Relaxed structures: P63/mmc MnBi(10-10) on Fm-3m RbI(110)

3 cells of MnBi(10-10) on 2 of RbI(110), with [1-21-3] along [001]; the film is strained by −0.4% and −1.3% in the plane and +1.0% along its normal. The learned potential PET-MAD placed the film on the substrate, for up to three pairs of terminations. DFT then relaxed up to 6 Å on each side of the interface, with the rest of the substrate held and the rest of the film rigid, and the same atoms of each slab alone.

The interface (24 Bi, 14 I, 24 Mn and 14 Rb atoms), relaxed in r2SCAN+rVV10:
76
Lattice="0 7.3152 0 -10.3452 0 0 0 0 46.08" pbc="T T F"
I -5.172 3.662 6.848
I 0.001 3.662 6.848
Rb -10.344 0 6.924
Rb -5.171 0 6.924
I -7.76 0.004 9.364
I -2.588 0.004 9.364
Rb -7.756 3.661 9.374
Rb -2.583 3.661 9.374
Rb -5.173 0 11.995
Rb 0 0 11.995
I -5.173 3.658 11.995
I 0 3.658 11.995
I -7.759 0 14.581
I -2.586 0 14.581
Rb -7.759 3.658 14.581
Rb -2.586 3.658 14.581
Rb -5.173 0 17.168
Rb 0 0 17.168
I -5.173 3.658 17.168
I 0 3.658 17.168
Rb -7.779 3.648 19.64
Rb -2.607 3.642 19.771
I -2.543 7.287 19.833
I -7.86 7.286 19.882
I -5.288 3.358 21.914
Rb -0.081 0.106 22.522
Rb -5.072 7.019 22.832
I -1.985 4.71 24.08
Bi -8.73 5.965 25.448
Bi -2.043 1.059 25.537
Bi -5.566 3.449 25.563
Mn -1.077 5.896 26.611
Mn -2.916 3.507 26.658
Mn -9.812 0.974 26.782
Mn -4.54 1.112 26.846
Mn -8.073 3.57 26.835
Mn -6.309 5.872 26.863
Bi -7.181 1.069 27.946
Bi -0.326 3.461 27.959
Bi -3.693 5.93 27.962
Bi -3.724 2.305 29.289
Bi -7.176 4.702 29.322
Bi -0.301 7.104 29.257
Mn -6.319 2.257 30.505
Mn -1.134 2.257 30.484
Mn -9.774 4.695 30.493
Mn -4.59 4.718 30.505
Mn -2.878 7.145 30.487
Mn -8.053 7.154 30.489
Bi -8.907 2.266 31.747
Bi -2.01 4.705 31.747
Bi -5.458 7.143 31.747
Bi -2.01 1.047 32.995
Bi -5.458 3.485 32.995
Bi -8.907 5.924 32.995
Mn -9.769 1.047 34.242
Mn -4.596 1.047 34.242
Mn -8.045 3.485 34.242
Mn -2.872 3.485 34.242
Mn -6.321 5.924 34.242
Mn -1.148 5.924 34.242
Bi -7.183 1.047 35.489
Bi -0.286 3.485 35.489
Bi -3.734 5.924 35.489
Bi -3.734 2.266 36.737
Bi -7.183 4.705 36.737
Bi -0.286 7.143 36.737
Mn -6.321 2.266 37.984
Mn -1.148 2.266 37.984
Mn -9.769 4.705 37.984
Mn -4.596 4.705 37.984
Mn -8.045 7.143 37.984
Mn -2.872 7.143 37.984
Bi -8.907 2.266 39.231
Bi -2.01 4.705 39.231
Bi -5.458 7.143 39.231

The strained slab of P63/mmc MnBi(10-10) alone (24 Bi and 24 Mn atoms), relaxed in r2SCAN+rVV10:
48
Lattice="0 7.3152 0 -10.3452 0 0 0 0 26.88" pbc="T T F"
Bi -2.014 1.047 6.543
Bi -5.462 3.485 6.543
Bi -8.91 5.923 6.543
Mn -9.814 0.99 7.862
Mn -4.559 1.104 7.862
Mn -2.917 3.428 7.862
Mn -8.007 3.542 7.862
Mn -6.366 5.866 7.862
Mn -1.111 5.981 7.862
Bi -7.187 1.046 9.016
Bi -0.29 3.485 9.016
Bi -3.738 5.923 9.016
Bi -3.739 2.265 10.369
Bi -7.187 4.703 10.369
Bi -0.29 7.142 10.369
Mn -6.33 2.258 11.557
Mn -1.148 2.271 11.557
Mn -9.778 4.696 11.557
Mn -4.596 4.71 11.557
Mn -8.044 7.148 11.557
Mn -2.881 7.135 11.557
Bi -8.912 2.264 12.816
Bi -2.015 4.703 12.816
Bi -5.463 7.141 12.816
Bi -2.015 1.045 14.064
Bi -5.463 3.483 14.064
Bi -8.912 5.922 14.064
Mn -9.774 1.045 15.311
Mn -4.601 1.045 15.311
Mn -8.05 3.483 15.311
Mn -2.877 3.483 15.311
Mn -6.325 5.922 15.311
Mn -1.153 5.922 15.311
Bi -7.187 1.045 16.558
Bi -0.291 3.483 16.558
Bi -3.739 5.922 16.558
Bi -3.739 2.264 17.806
Bi -7.187 4.703 17.806
Bi -0.291 7.141 17.806
Mn -6.325 2.264 19.053
Mn -1.153 2.264 19.053
Mn -9.774 4.703 19.053
Mn -4.601 4.703 19.053
Mn -8.05 7.141 19.053
Mn -2.877 7.141 19.053
Bi -8.912 2.264 20.3
Bi -2.015 4.703 20.3
Bi -5.463 7.141 20.3
